Relaxed structures from a DFT study of a regular Si-Si bond near the interface of SiO2 on relaxed Si0.25Ge0.75(001)

They can include metastable forms and reference structures, such as a clean host or a free molecule. Learned potentials proposed many of the starting structures, and made any amorphous part.

A reaction's end (Ge70H5O72Si66, charge +1), relaxed in r2SCAN:
213
Lattice="11.2212 0 0 0 11.2212 0 0.0683 0.5976 30.4881" pbc="T T T"
O 11.134 0.335 0.345
O 3.602 11.133 0.43
Ge 1.649 7.398 0.485
O 5.405 9.307 0.451
Ge 6.671 1.151 0.585
Si 4.799 4.818 0.707
Si 6.681 6.391 0.731
Si 0.994 1.48 0.8
Si 10.096 10.374 0.819
Si 9.702 4.509 0.977
Si 5.89 8.383 1.725
Si 2.778 0.367 1.813
Ge 2.915 5.814 1.87
Ge 5.662 2.953 1.964
Ge 0.106 8.648 1.958
Ge 8.375 0.166 2.07
Ge 11.099 3.01 2.143
Ge 8.301 5.754 2.335
Ge 4.172 1.589 3.341
Ge 4.306 7.269 3.283
Ge 7.05 9.812 3.343
Ge 1.595 10.023 3.313
Ge 1.483 4.421 3.357
Ge 9.879 7.273 3.426
Ge 9.723 1.592 3.548
Ge 7.019 4.19 3.617
Si 2.923 8.623 4.75
Ge 5.596 11.305 4.706
Ge 0.058 0.129 4.76
Si 2.839 2.999 4.772
Ge 0.04 5.787 4.793
Ge 5.574 5.755 4.803
Si 8.484 8.601 4.836
Si 8.449 2.94 5.011
Ge 1.485 7.227 6.135
Ge 7.004 1.485 6.205
Ge 1.447 1.592 6.151
Si 4.185 4.363 6.182
Si 9.872 4.382 6.219
Ge 7.071 7.166 6.161
Si 4.236 9.969 6.167
Si 9.866 9.973 6.177
Ge 2.856 0.153 7.559
Ge 0.038 2.981 7.584
Ge 5.596 2.96 7.565
Ge 2.828 5.771 7.572
Ge 8.468 5.762 7.593
Ge 0.037 8.594 7.571
Ge 5.64 8.593 7.553
Ge 8.473 11.338 7.589
Ge 4.213 1.576 9.022
Ge 9.848 1.57 9.002
Ge 7.058 4.33 8.996
Ge 1.447 4.36 9.015
Ge 4.231 7.193 8.986
Ge 9.841 7.196 9.016
Ge 1.46 9.972 9.011
Ge 7.06 9.95 9.009
Si 2.851 2.993 10.407
Si 8.475 2.964 10.39
Ge 11.222 5.738 10.413
Ge 5.617 5.75 10.386
Si 2.863 8.582 10.399
Si 8.441 8.586 10.401
Ge 0.031 11.373 10.425
Ge 5.646 11.375 10.413
Si 9.812 9.959 11.749
Ge 1.469 1.61 11.805
Ge 7.09 1.597 11.799
Si 9.825 4.324 11.784
Si 4.219 4.364 11.775
Ge 1.457 7.154 11.766
Ge 7.036 7.179 11.775
Si 4.244 9.959 11.762
Ge 8.427 5.72 13.148
Ge 11.185 8.54 13.094
Ge 11.246 3.006 13.223
Ge 5.662 3.052 13.167
Ge 2.831 5.712 13.21
Ge 5.593 8.569 13.193
Ge 2.912 11.385 13.156
Ge 8.49 11.363 13.191
Ge 1.395 9.957 14.421
Ge 4.345 1.605 14.583
Ge 9.846 1.6 14.641
Ge 9.838 7.084 14.556
Ge 4.145 7.184 14.637
Ge 7.089 9.918 14.584
Ge 1.452 4.339 14.733
Ge 7.003 4.461 14.687
Si 8.511 8.522 15.932
Si 2.669 8.594 15.915
Si 2.888 2.869 16.05
Si 8.433 3.022 15.989
Ge 0.087 11.344 15.956
Ge 5.761 11.364 16.001
Ge 11.246 5.814 16.138
Ge 5.568 5.918 16.146
Ge 3.775 10.366 17.032
Si 2.045 0.856 17.127
Si 10.314 9.507 17.108
Si 7.22 1.552 17.338
Si 0.842 7.835 17.252
Si 4.271 4.296 17.388
Si 7.062 7.387 17.433
Ge 9.909 4.206 17.493
H 10.93 3.161 17.97
O 8.432 0.898 18.27
O 7.74 6.271 18.395
Si 5.556 2.667 18.549
O 3.304 5.083 18.505
O 6.494 8.549 18.462
H 3.976 10.008 18.5
O 9.893 9.929 18.648
O 1.866 0.8 18.787
O 1.037 7.713 18.901
O 4.372 1.609 18.982
Si 8.891 5.508 19.232
Si 9.013 11.081 19.368
Si 2.932 1.589 19.72
O 0.899 5.23 19.661
O 2.276 3.044 19.845
Si 2.386 4.627 19.763
O 9.952 6.623 19.77
O 6.238 3.173 19.93
Si 0.333 6.718 19.967
Si 6.658 9.166 19.954
O 7.709 10.387 20.038
O 9.977 0.618 20.451
O 8.17 4.836 20.529
O 5.214 9.697 20.498
Si 6.721 4.274 20.99
O 5.595 5.436 21.035
O 7.155 8.015 21.005
O 3.186 1.001 21.188
O 2.994 5.115 21.169
O 3.967 7.512 21.26
O 0.677 7.181 21.473
Si 4.232 5.98 21.696
Si 4.418 8.991 21.73
Si 10.557 11.464 21.926
O 10.043 9.951 22.15
O 3.124 9.826 22.198
O 0.944 11.45 22.186
O 6.852 3.518 22.402
Si 2.553 11.34 22.37
Si 6.936 7.995 22.612
O 5.53 8.775 22.921
O 9.895 1.239 23.011
Si 0.508 6.919 23.052
O 6.903 6.478 23.163
O 4.237 5.838 23.31
O 11.019 5.498 23.356
O 8.141 8.683 23.394
Si 9.664 9.151 23.487
O 10.754 8.006 23.72
O 3.092 0.641 23.809
O 1.932 6.997 23.8
Si 6.567 3.061 23.915
O 5.176 2.26 24.066
Si 9.319 1.96 24.33
O 9.829 3.47 24.323
O 7.706 2.002 24.354
Si 3.213 6.302 24.474
Si 10.135 5.003 24.612
Si 7.181 5.929 24.662
O 6.582 4.425 24.817
O 9.685 10.093 24.766
Si 4.077 1.382 24.858
O 8.784 5.859 24.852
O 2.802 4.999 25.327
O 3.927 7.378 25.445
O 9.823 1.246 25.699
O 3.174 2.415 25.709
O 6.531 6.986 25.726
O 4.773 11.583 25.93
O 10.995 5.126 25.976
Si 10.237 10.933 25.983
O 0.63 10.799 26.112
Si 3.209 3.867 26.387
Si 5.186 7.595 26.432
O 5.218 9.159 26.87
O 4.649 4.18 27.061
Si 4.521 10.595 27.198
O 9.588 10.325 27.343
O 2.917 10.464 27.392
Si 1.428 11.043 27.503
O 2.174 3.865 27.609
Si 10.767 5.094 27.557
O 1.309 1.393 27.831
O 4.999 6.718 27.792
O 9.25 5.61 27.909
O 10.939 3.592 28.179
Si 5.212 5.165 28.196
O 0.592 6.135 28.235
O 6.799 4.787 28.316
Si 1.179 2.886 28.394
O 5.074 11.182 28.635
Si 10.297 9.775 28.682
O 0.642 10.232 28.67
O 10.322 8.173 28.863
Si 8.056 5.534 28.957
Si 0.162 7.093 29.474
O 4.532 4.941 29.644
O 7.584 6.861 29.74
H 7.486 2.318 29.822
O 9.491 10.41 29.927
O 1.573 2.868 29.955
H 8.257 3.542 30.193
O 8.65 4.457 30.19
Si 5.112 11.334 30.263
H 2.713 9.001 30.398
O 10.546 6.115 30.48

A reaction's end (Ge70H5O72Si66, charge +1), relaxed in r2SCAN:
213
Lattice="11.2212 0 0 0 11.2212 0 0.0683 0.5976 30.4881" pbc="T T T"
O 10.551 5.519 0.058
O 11.155 0.333 0.331
O 3.582 11.107 0.446
Ge 6.677 1.174 0.491
Ge 1.657 7.439 0.474
O 5.399 9.296 0.45
Si 4.775 4.806 0.705
Si 0.995 1.489 0.816
Si 6.658 6.404 0.844
Si 10.089 10.405 0.82
Si 9.661 4.459 0.915
Si 2.775 0.372 1.825
Si 5.88 8.429 1.759
Ge 5.679 2.938 1.919
Ge 2.909 5.841 1.87
Ge 8.354 0.215 2.03
Ge 0.1 8.67 1.954
Ge 11.082 3.026 2.131
Ge 8.35 5.74 2.342
Ge 4.178 1.614 3.328
Ge 1.473 4.422 3.342
Ge 4.302 7.277 3.295
Ge 7.067 9.859 3.341
Ge 1.588 10.037 3.319
Ge 9.881 7.296 3.428
Ge 9.719 1.604 3.534
Ge 7.006 4.195 3.593
Ge 5.594 0.111 4.702
Ge 0.046 0.142 4.758
Si 2.84 3.016 4.761
Ge 0.043 5.8 4.784
Ge 5.576 5.758 4.802
Si 2.917 8.64 4.756
Si 8.484 8.624 4.832
Si 8.444 2.953 4.995
Ge 1.444 1.608 6.139
Ge 1.483 7.235 6.135
Ge 7.005 1.504 6.203
Si 4.181 4.372 6.181
Si 9.867 4.395 6.207
Ge 7.07 7.182 6.152
Si 4.238 9.988 6.162
Si 9.864 9.989 6.18
Ge 5.638 8.606 7.547
Ge 2.851 0.169 7.553
Ge 0.034 2.995 7.574
Ge 5.595 2.973 7.564
Ge 2.827 5.781 7.572
Ge 8.466 5.776 7.585
Ge 0.035 8.605 7.57
Ge 8.47 11.355 7.589
Ge 4.21 1.588 9.019
Ge 9.848 1.585 8.999
Ge 7.057 4.344 8.992
Ge 1.442 4.369 9.011
Ge 4.23 7.205 8.982
Ge 9.839 7.206 9.013
Ge 1.46 9.984 9.007
Ge 7.058 9.962 9.006
Si 2.847 3.003 10.404
Si 8.474 2.977 10.387
Ge 11.22 5.747 10.411
Ge 5.616 5.762 10.382
Si 2.862 8.593 10.395
Si 8.439 8.596 10.398
Ge 0.03 11.384 10.421
Ge 5.643 11.385 10.411
Si 9.811 9.969 11.745
Ge 1.468 1.619 11.803
Ge 7.088 1.607 11.794
Si 9.823 4.334 11.783
Si 4.217 4.374 11.771
Ge 1.456 7.164 11.762
Ge 7.035 7.189 11.774
Si 4.242 9.969 11.761
Ge 8.425 5.729 13.147
Ge 11.184 8.549 13.091
Ge 11.245 3.014 13.222
Ge 5.66 3.06 13.164
Ge 2.83 5.721 13.207
Ge 5.591 8.578 13.192
Ge 2.91 11.393 13.155
Ge 8.488 11.372 13.188
Ge 1.393 9.963 14.42
Ge 4.343 1.613 14.581
Ge 9.845 1.606 14.639
Ge 9.837 7.092 14.554
Ge 4.144 7.19 14.637
Ge 7.089 9.925 14.581
Ge 1.452 4.346 14.731
Ge 7.001 4.466 14.686
Si 8.51 8.53 15.932
Si 2.668 8.6 15.915
Si 2.887 2.875 16.049
Si 8.432 3.026 15.988
Ge 0.085 11.35 15.955
Ge 5.76 11.371 15.998
Ge 11.244 5.821 16.136
Ge 5.567 5.923 16.145
Ge 3.775 10.372 17.03
Si 2.043 0.861 17.126
Si 10.313 9.512 17.109
Si 7.22 1.555 17.339
Si 0.841 7.839 17.254
Si 4.271 4.299 17.388
Si 7.062 7.39 17.431
Ge 9.908 4.211 17.49
H 10.929 3.166 17.967
O 8.428 0.9 18.275
O 7.743 6.278 18.395
Si 5.556 2.668 18.547
O 3.309 5.083 18.511
O 6.49 8.551 18.461
H 3.978 10.015 18.498
O 9.893 9.933 18.65
O 1.865 0.801 18.786
O 1.036 7.713 18.903
O 4.371 1.61 18.979
Si 8.89 5.509 19.232
Si 9.01 11.082 19.372
Si 2.933 1.587 19.72
O 0.9 5.226 19.657
O 2.277 3.042 19.849
Si 2.387 4.624 19.765
O 9.953 6.62 19.775
O 6.233 3.174 19.931
Si 0.335 6.713 19.967
Si 6.655 9.163 19.955
O 7.707 10.384 20.041
O 9.972 0.615 20.459
O 8.166 4.837 20.527
O 5.212 9.693 20.502
Si 6.719 4.272 20.991
O 5.592 5.434 21.041
O 7.152 8.009 21.002
O 3.19 0.995 21.186
O 2.99 5.112 21.174
O 3.961 7.508 21.265
O 0.683 7.167 21.476
Si 4.228 5.976 21.7
Si 4.416 8.987 21.733
Si 10.559 11.456 21.93
O 10.057 9.937 22.148
O 3.125 9.824 22.205
O 0.946 11.45 22.185
O 6.853 3.514 22.401
Si 2.555 11.339 22.371
Si 6.936 7.989 22.61
O 5.529 8.765 22.923
O 9.895 1.218 23.025
Si 0.511 6.901 23.053
O 6.911 6.472 23.163
O 4.235 5.833 23.316
O 11.031 5.475 23.358
O 8.139 8.685 23.388
Si 9.666 9.136 23.481
O 10.743 7.979 23.716
O 3.089 0.643 23.811
O 1.93 6.994 23.808
Si 6.568 3.055 23.914
O 5.181 2.249 24.066
Si 9.317 1.944 24.341
O 9.844 3.448 24.341
O 7.706 1.998 24.354
Si 3.214 6.3 24.48
Si 10.146 4.984 24.615
Si 7.189 5.92 24.661
O 6.583 4.419 24.817
O 8.793 5.84 24.849
O 9.697 10.07 24.765
Si 4.078 1.378 24.861
O 2.799 5.002 25.339
O 3.934 7.374 25.451
O 9.8 1.22 25.714
O 3.186 2.421 25.712
O 6.541 6.981 25.723
O 4.76 11.577 25.939
O 11.008 5.115 25.978
Si 10.229 10.911 25.988
O 0.622 10.797 26.126
Si 3.222 3.869 26.394
Si 5.198 7.597 26.429
O 5.236 9.162 26.863
O 4.66 4.205 27.063
Si 4.516 10.585 27.206
O 9.577 10.274 27.338
O 2.91 10.423 27.388
Si 1.427 11.009 27.516
O 2.198 3.842 27.624
Si 10.775 5.067 27.558
O 5.02 6.738 27.802
O 1.325 1.352 27.882
O 9.235 5.516 27.901
O 10.976 3.574 28.181
Si 5.192 5.185 28.218
O 0.548 6.169 28.225
Si 1.207 2.862 28.414
O 6.757 4.796 28.426
O 5.05 11.166 28.646
Si 10.275 9.763 28.697
O 0.631 10.151 28.655
Si 8.125 5.319 29.028
O 10.2 8.151 28.971
Si 0.157 7.092 29.503
H 8.441 7.539 29.546
O 4.456 4.985 29.642
H 7.428 2.303 29.723
O 7.709 6.89 29.67
O 9.479 10.439 29.923
O 1.601 2.869 29.974
O 8.661 4.449 30.273
Si 5.105 11.339 30.28
H 2.72 9.04 30.384

A reaction's end (Ge70H5O72Si66, charge +1), relaxed in r2SCAN:
213
Lattice="11.2212 0 0 0 11.2212 0 0.0683 0.5976 30.4881" pbc="T T T"
O 10.577 5.556 0.094
O 11.156 0.35 0.317
O 3.578 11.148 0.428
Ge 6.695 1.159 0.487
Ge 1.672 7.436 0.462
O 5.357 9.299 0.453
Si 6.712 6.403 0.703
Si 0.986 1.5 0.835
Si 4.815 4.842 0.825
Si 10.107 10.396 0.799
Si 9.659 4.493 0.917
Si 5.883 8.379 1.708
Si 2.771 0.372 1.824
Ge 5.694 2.905 1.937
Ge 2.876 5.831 1.888
Ge 0.109 8.662 1.947
Ge 8.365 0.187 2.024
Ge 11.06 3.036 2.134
Ge 8.317 5.755 2.324
Ge 4.176 1.595 3.336
Ge 4.319 7.264 3.283
Ge 7.061 9.82 3.313
Ge 1.592 10.025 3.314
Ge 1.459 4.398 3.357
Ge 9.872 7.286 3.413
Ge 9.715 1.589 3.529
Ge 7.019 4.2 3.594
Si 2.921 8.621 4.744
Ge 5.601 11.304 4.689
Ge 0.047 0.132 4.752
Si 2.841 3.003 4.768
Ge 5.574 5.745 4.802
Ge 0.032 5.795 4.78
Si 8.485 8.615 4.823
Si 8.441 2.937 4.992
Ge 1.443 1.593 6.139
Ge 1.48 7.226 6.128
Ge 7.072 7.171 6.146
Ge 7.001 1.487 6.195
Si 4.18 4.363 6.183
Si 9.863 4.383 6.203
Si 4.239 9.97 6.154
Si 9.861 9.979 6.174
Ge 2.852 0.153 7.547
Ge 5.639 8.594 7.543
Ge 0.032 2.985 7.571
Ge 5.593 2.958 7.56
Ge 2.822 5.773 7.569
Ge 8.464 5.764 7.582
Ge 0.033 8.596 7.564
Ge 8.469 11.345 7.584
Ge 4.208 1.575 9.015
Ge 9.845 1.576 8.996
Ge 7.054 4.333 8.988
Ge 1.44 4.361 9.008
Ge 4.227 7.196 8.978
Ge 9.837 7.196 9.008
Ge 1.457 9.973 9.003
Ge 7.056 9.953 9.002
Si 2.845 2.993 10.399
Si 8.472 2.968 10.384
Ge 11.217 5.739 10.407
Ge 5.612 5.752 10.378
Si 2.859 8.584 10.393
Si 8.438 8.587 10.394
Ge 0.027 11.375 10.416
Ge 5.641 11.375 10.407
Si 9.808 9.96 11.741
Ge 1.465 1.61 11.799
Ge 7.085 1.599 11.791
Si 9.821 4.327 11.78
Si 4.213 4.365 11.767
Ge 1.453 7.156 11.76
Ge 7.032 7.181 11.768
Si 4.239 9.96 11.759
Ge 8.423 5.723 13.143
Ge 11.18 8.542 13.089
Ge 11.242 3.006 13.218
Ge 5.657 3.053 13.16
Ge 2.827 5.713 13.205
Ge 5.589 8.57 13.188
Ge 2.906 11.385 13.153
Ge 8.485 11.364 13.185
Ge 1.389 9.957 14.418
Ge 4.34 1.607 14.578
Ge 9.842 1.6 14.636
Ge 9.833 7.086 14.553
Ge 4.142 7.184 14.635
Ge 7.085 9.919 14.578
Ge 1.447 4.34 14.728
Ge 6.998 4.462 14.681
Si 8.506 8.525 15.931
Si 2.664 8.594 15.913
Si 2.883 2.871 16.046
Si 8.428 3.023 15.982
Ge 0.081 11.344 15.954
Ge 5.756 11.366 15.995
Ge 11.24 5.816 16.134
Ge 5.567 5.919 16.143
Ge 3.771 10.367 17.027
Si 2.04 0.856 17.123
Si 10.308 9.507 17.109
Si 7.217 1.553 17.332
Si 0.837 7.834 17.253
Si 4.271 4.295 17.383
Si 7.06 7.388 17.435
Ge 9.903 4.207 17.489
H 10.922 3.162 17.967
O 8.43 0.901 18.264
O 7.743 6.281 18.403
Si 5.553 2.665 18.542
O 3.316 5.082 18.511
O 6.485 8.548 18.466
H 3.972 10.009 18.496
O 9.883 9.928 18.65
O 1.863 0.801 18.784
O 1.032 7.708 18.903
O 4.373 1.601 18.976
Si 8.888 5.505 19.234
Si 9.005 11.084 19.365
Si 2.935 1.584 19.715
O 0.904 5.221 19.653
Si 2.393 4.623 19.764
O 9.955 6.609 19.785
O 2.287 3.041 19.85
O 6.221 3.181 19.928
Si 0.337 6.706 19.967
Si 6.648 9.171 19.955
O 7.694 10.397 20.034
O 9.968 0.62 20.45
O 8.161 4.832 20.53
O 5.201 9.691 20.502
Si 6.712 4.272 20.991
O 7.154 8.031 21.014
O 5.59 5.437 21.057
O 3.189 0.993 21.183
O 2.989 5.115 21.175
O 3.962 7.509 21.299
O 0.696 7.155 21.476
Si 4.225 5.973 21.718
Si 4.412 8.996 21.744
Si 10.55 11.465 21.923
O 10.049 9.945 22.139
O 3.117 9.829 22.213
O 0.938 11.46 22.185
O 6.841 3.51 22.401
Si 2.546 11.345 22.369
Si 6.936 8.018 22.62
O 5.53 8.796 22.934
O 9.884 1.232 23.012
Si 0.516 6.903 23.053
O 6.898 6.499 23.169
O 4.217 5.811 23.335
O 11.055 5.472 23.374
O 8.137 8.71 23.409
Si 9.672 9.149 23.48
O 10.734 7.977 23.698
O 3.085 0.656 23.807
O 1.931 7.014 23.822
Si 6.566 3.064 23.918
O 5.166 2.282 24.093
Si 9.309 1.954 24.332
O 9.819 3.465 24.329
O 7.696 1.995 24.352
Si 3.206 6.31 24.495
Si 10.148 4.993 24.621
Si 7.203 5.936 24.655
O 6.604 4.432 24.814
O 8.804 5.87 24.832
O 9.746 10.089 24.756
Si 4.063 1.39 24.863
O 2.774 5.031 25.386
O 3.946 7.379 25.458
O 9.805 1.24 25.703
O 3.146 2.432 25.703
O 6.552 6.982 25.734
O 4.748 11.596 25.945
O 10.989 5.113 25.995
Si 10.252 10.937 25.987
O 0.647 10.854 26.129
Si 3.227 3.871 26.391
Si 5.214 7.611 26.426
O 5.247 9.167 26.871
O 4.71 4.179 26.992
Si 4.521 10.592 27.21
O 9.604 10.299 27.33
O 2.921 10.403 27.382
Si 1.454 11.033 27.522
Si 10.747 5.059 27.578
O 2.33 3.853 27.734
O 5.031 6.712 27.791
O 1.428 1.381 27.889
O 9.226 5.518 27.935
O 11.018 3.546 28.138
Si 5.292 5.161 28.104
O 0.582 6.09 28.265
Si 1.243 2.872 28.432
O 6.785 4.725 28.442
O 5.05 11.184 28.643
Si 10.306 9.755 28.678
O 0.648 10.223 28.671
O 10.337 8.153 28.858
Si 8.107 5.412 29.091
H 3.523 4.537 29.455
Si 0.177 7.083 29.491
O 4.423 4.902 29.571
H 7.437 2.314 29.727
O 7.57 6.829 29.715
O 9.505 10.405 29.916
O 1.622 2.909 30.001
O 8.694 4.459 30.272
Si 5.1 11.346 30.281
H 2.769 9.023 30.409

A reaction's end (Ge70H5O72Si66, charge +1), relaxed in r2SCAN:
213
Lattice="11.2212 0 0 0 11.2212 0 0.0683 0.5976 30.4881" pbc="T T T"
O 10.6 5.552 0.074
O 11.156 0.324 0.337
Ge 1.657 7.439 0.44
O 5.366 9.298 0.439
O 3.597 11.14 0.429
Ge 6.705 1.145 0.461
Si 4.476 4.541 0.74
Si 1.002 1.478 0.807
H 5.695 5.677 0.837
Si 7.046 6.634 0.777
Si 10.101 10.379 0.809
Si 9.7 4.475 0.889
Si 5.894 8.453 1.739
Si 2.782 0.368 1.813
Ge 5.691 2.861 1.922
Ge 2.809 5.832 1.89
Ge 0.12 8.661 1.946
Ge 8.368 0.195 2.018
Ge 11.083 3.014 2.11
Ge 8.453 5.729 2.381
Ge 4.313 7.251 3.247
Ge 4.175 1.582 3.349
Ge 7.071 9.862 3.346
Ge 1.598 10.031 3.31
Ge 1.434 4.396 3.376
Ge 9.718 1.6 3.516
Ge 9.931 7.31 3.466
Ge 6.998 4.218 3.551
Ge 0.048 0.141 4.745
Ge 5.6 0.096 4.719
Si 2.93 8.622 4.727
Si 2.844 3.008 4.766
Ge 0.049 5.795 4.827
Ge 5.574 5.761 4.781
Si 8.491 8.623 4.834
Si 8.43 2.955 4.962
Ge 1.445 1.597 6.138
Ge 1.508 7.232 6.141
Ge 7.073 7.175 6.144
Ge 7.011 1.507 6.197
Si 4.189 4.371 6.175
Si 9.851 4.384 6.206
Si 4.239 9.965 6.158
Si 9.871 9.991 6.177
Ge 2.853 0.154 7.546
Ge 5.642 8.595 7.546
Ge 0.03 2.986 7.568
Ge 5.599 2.97 7.56
Ge 2.842 5.776 7.577
Ge 8.461 5.769 7.586
Ge 0.044 8.601 7.564
Ge 8.477 11.357 7.584
Ge 4.212 1.58 9.01
Ge 9.852 1.58 9.002
Ge 7.056 4.339 8.995
Ge 1.443 4.364 9.003
Ge 4.239 7.199 8.989
Ge 9.843 7.201 9.004
Ge 1.462 9.978 9.008
Ge 7.062 9.96 8.998
Si 2.847 2.996 10.396
Si 8.476 2.973 10.387
Ge 11.222 5.743 10.405
Ge 5.62 5.756 10.389
Si 2.864 8.588 10.395
Si 8.444 8.593 10.391
Ge 0.033 11.379 10.422
Ge 5.645 11.38 10.405
Si 9.813 9.963 11.743
Ge 1.47 1.615 11.802
Ge 7.089 1.602 11.792
Si 9.826 4.331 11.781
Si 4.216 4.366 11.769
Ge 1.457 7.158 11.76
Ge 7.041 7.187 11.773
Si 4.245 9.965 11.759
Ge 8.429 5.726 13.146
Ge 11.185 8.543 13.091
Ge 11.246 3.01 13.22
Ge 5.66 3.055 13.162
Ge 2.83 5.715 13.205
Ge 5.594 8.574 13.19
Ge 2.912 11.388 13.154
Ge 8.489 11.367 13.186
Ge 1.395 9.959 14.418
Ge 4.344 1.609 14.581
Ge 9.846 1.602 14.637
Ge 9.839 7.087 14.557
Ge 4.145 7.186 14.634
Ge 7.09 9.922 14.581
Ge 1.451 4.343 14.731
Ge 7.003 4.464 14.683
Si 8.51 8.525 15.931
Si 2.668 8.596 15.915
Si 2.887 2.872 16.047
Si 8.433 3.024 15.986
Ge 0.086 11.345 15.953
Ge 5.76 11.368 15.997
Ge 11.246 5.817 16.139
Ge 5.568 5.92 16.143
Ge 3.775 10.369 17.029
Si 2.044 0.858 17.124
Si 10.313 9.508 17.107
Si 7.219 1.553 17.337
Si 0.842 7.836 17.258
Si 4.27 4.298 17.386
Si 7.062 7.387 17.433
Ge 9.909 4.206 17.492
H 10.931 3.16 17.964
O 8.429 0.896 18.267
O 7.744 6.269 18.388
Si 5.554 2.668 18.547
O 3.306 5.087 18.504
O 6.492 8.543 18.467
H 3.979 10.011 18.497
O 9.89 9.928 18.645
O 1.865 0.802 18.782
O 1.035 7.713 18.906
O 4.371 1.607 18.977
Si 8.891 5.506 19.232
Si 9.009 11.079 19.367
Si 2.932 1.588 19.718
O 0.901 5.229 19.659
O 2.28 3.045 19.839
Si 2.389 4.628 19.763
O 9.953 6.62 19.769
O 6.233 3.178 19.927
Si 0.333 6.715 19.973
Si 6.656 9.161 19.96
O 7.705 10.384 20.036
O 9.974 0.615 20.449
O 8.166 4.835 20.527
O 5.211 9.692 20.5
Si 6.718 4.273 20.992
O 5.594 5.436 21.042
O 7.154 8.014 21.013
O 3.184 0.998 21.185
O 2.995 5.114 21.17
O 3.965 7.51 21.27
O 0.673 7.168 21.482
Si 4.231 5.978 21.705
Si 4.416 8.991 21.737
Si 10.553 11.459 21.924
O 10.038 9.945 22.146
O 3.124 9.828 22.203
O 0.94 11.445 22.179
O 6.853 3.51 22.398
Si 2.548 11.341 22.37
Si 6.934 7.994 22.622
O 5.529 8.778 22.927
O 9.893 1.232 23.008
Si 0.507 6.914 23.064
O 6.893 6.479 23.175
O 4.232 5.832 23.319
O 11.022 5.495 23.38
O 8.141 8.681 23.403
Si 9.663 9.151 23.49
O 10.755 8.008 23.724
O 3.079 0.65 23.808
O 1.933 6.999 23.806
Si 6.566 3.05 23.91
O 5.171 2.254 24.055
O 7.695 1.978 24.344
Si 9.308 1.955 24.323
O 9.795 3.472 24.296
Si 3.209 6.297 24.485
Si 10.123 4.993 24.623
Si 7.177 5.92 24.672
O 6.588 4.411 24.815
O 9.69 10.1 24.763
Si 4.075 1.381 24.856
O 8.78 5.865 24.855
O 2.794 4.994 25.334
O 3.923 7.368 25.462
O 9.818 1.253 25.697
O 3.19 2.417 25.719
O 6.519 6.963 25.743
O 4.768 11.571 25.919
O 10.964 5.078 25.997
Si 10.235 10.942 25.983
O 0.628 10.815 26.113
Si 3.222 3.87 26.396
Si 5.182 7.585 26.449
O 5.227 9.153 26.867
O 4.666 4.203 27.056
Si 4.516 10.583 27.188
O 9.588 10.324 27.34
O 2.913 10.433 27.371
Si 1.434 11.035 27.502
O 2.202 3.857 27.629
Si 10.73 5.056 27.581
O 4.985 6.729 27.822
O 1.349 1.38 27.853
O 9.217 5.547 27.945
O 10.96 3.56 28.197
Si 5.201 5.175 28.218
O 0.569 6.109 28.228
Si 1.204 2.877 28.408
O 6.757 4.801 28.447
O 5.052 11.173 28.626
Si 10.3 9.762 28.674
O 0.644 10.217 28.664
O 10.32 8.16 28.856
Si 8.085 5.443 29.083
Si 0.175 7.088 29.457
O 4.406 4.939 29.624
H 7.451 2.336 29.723
O 7.624 6.897 29.735
O 9.498 10.392 29.927
O 1.61 2.863 29.97
O 8.661 4.502 30.288
Si 5.106 11.342 30.253
H 2.78 9.023 30.435
